Relaxed surfaces of In2PdPt (Cmcm)

Miller indices refer to the conventional cell with roughly a = 3.5 Å, b = 19.2 Å, c = 4.3 Å. A slab's termination, or an adsorbate's site, needn't be the most stable one. Unless it was free, the lattice is the bulk crystal's, which may come from another functional.

A (131) slab (20 In, 10 Pd and 10 Pt atoms), relaxed in r2SCAN:
40
Lattice="5.5568 0 0 -1.976 10.4819 0 0 0 25.763" pbc="T T F"
In -0.48 2.897 7.43
In 3.342 5.808 7.568
In 1.315 0.371 7.771
Pt 0.611 5.416 7.764
Pd 2.29 3.008 7.891
Pd 4.044 0.408 8.105
In 1.11 8.073 8.221
Pt 3.915 8.388 8.44
Pt 4.371 4.263 9.756
Pd 0.375 1.842 10.162
In 3.131 1.872 10.198
In 1.577 4.723 10.17
Pd 0.027 9.819 10.52
In 2.818 9.756 10.482
In -1.115 6.847 10.686
Pt 1.663 7.33 11.018
Pt 2.015 3.137 12.357
In 4.767 3.682 12.458
Pd 3.554 0.657 12.677
In 0.776 0.764 12.709
In 0.418 8.635 13.054
Pd 3.196 8.742 13.086
In 1.984 5.717 13.305
Pt -0.821 6.262 13.406
Pt 5.088 2.069 14.745
In 2.309 2.552 15.077
Pd -0.81 10.062 15.243
In 1.957 10.125 15.281
In -0.383 4.677 15.593
In 3.62 7.527 15.565
Pd 0.819 7.557 15.601
Pt 2.379 5.136 16.007
Pt 2.836 1.011 17.323
In 0.083 1.326 17.542
Pd 2.706 8.991 17.658
Pd -1.097 6.391 17.872
Pt 0.583 3.983 17.999
In -0.121 9.028 17.992
In 3.408 3.591 18.195
In 1.674 6.502 18.333

A (111) slab (16 In, 8 Pd and 8 Pt atoms), relaxed in r2SCAN:
32
Lattice="5.5568 0 0 1.1936 9.7333 0 0 0 24.1951" pbc="T T F"
In 5.511 8.654 7.097
Pd 2.733 8.497 7.462
Pt 2.005 3.315 8
In 4.705 3.75 7.951
In 1.845 5.979 8.184
Pt 4.653 6.426 8.373
In 0.696 1.047 8.552
Pd 3.48 1.002 8.854
Pd 6.383 8.427 9.859
In 3.613 8.351 9.966
Pt 5.244 2.775 10.526
In 2.434 3.406 10.646
In 5.201 5.497 10.912
Pt 2.414 6.135 10.983
Pd 1.224 0.565 11.469
In 3.991 0.634 11.582
In 1.154 7.933 12.613
Pd 3.922 8.002 12.726
Pt 2.732 2.432 13.212
In 5.502 3.07 13.283
In 2.712 5.161 13.55
Pt 5.458 5.792 13.669
In 1.533 0.216 14.229
Pd 4.32 0.14 14.336
Pd 1.666 7.565 15.341
In 4.449 7.52 15.643
Pt 0.492 2.141 15.822
In 3.301 2.588 16.011
In 5.997 4.817 16.244
Pt 3.141 5.252 16.195
Pd 2.412 0.07 16.733
In 6.385 9.646 17.098

A (101) slab (32 In, 16 Pd and 16 Pt atoms), relaxed in r2SCAN:
64
Lattice="5.5568 0 0 0 19.2713 0 0 0 23.9675" pbc="T T F"
In 2.742 1.182 7.094
In 5.521 8.453 7.094
In 0.238 13.286 7.326
In 3.017 15.621 7.326
Pd 5.518 1.305 7.469
Pd 2.74 8.33 7.469
Pt 3.105 12.955 7.466
Pt 0.327 15.952 7.466
In 1.887 10.734 8.265
In 4.666 18.173 8.265
In 4.633 3.712 8.47
In 1.855 5.924 8.47
Pt 1.884 3.219 8.641
Pt 4.663 6.416 8.641
Pd 4.674 10.799 8.562
Pd 1.896 18.108 8.562
Pd 3.613 0.984 9.872
Pd 0.835 8.651 9.872
In 0.866 1.066 9.962
In 3.645 8.57 9.962
Pt 0.955 12.768 9.99
Pt 3.733 16.139 9.99
In 3.689 13.392 10.074
In 0.91 15.515 10.074
Pt 5.176 3.114 11.206
Pt 2.397 6.522 11.206
Pd 2.461 10.693 11.205
Pd 5.239 18.214 11.205
In 2.412 3.782 11.269
In 5.19 5.854 11.269
In 5.219 10.8 11.32
In 2.441 18.107 11.32
In 3.899 1.164 12.648
In 1.12 8.471 12.648
In 1.149 13.418 12.699
In 3.927 15.489 12.699
Pd 1.1 1.057 12.762
Pd 3.878 8.579 12.762
Pt 3.942 12.75 12.761
Pt 1.163 16.157 12.761
In 5.429 3.756 13.893
In 2.65 5.88 13.893
Pt 2.606 3.132 13.977
Pt 5.385 6.504 13.977
In 2.695 10.702 14.006
In 5.473 18.205 14.006
Pd 5.505 10.62 14.095
Pd 2.726 18.287 14.095
Pt 1.676 12.855 15.327
Pt 4.455 16.052 15.327
Pd 4.443 1.163 15.405
Pd 1.665 8.473 15.405
In 4.484 13.348 15.498
In 1.706 15.559 15.498
In 1.673 1.098 15.703
In 4.452 8.538 15.703
Pt 0.456 3.32 16.502
Pt 3.234 6.316 16.502
Pd 3.6 10.941 16.498
Pd 0.821 17.966 16.498
In 3.323 3.65 16.642
In 0.544 5.985 16.642
In 0.819 10.818 16.874
In 3.597 18.089 16.874
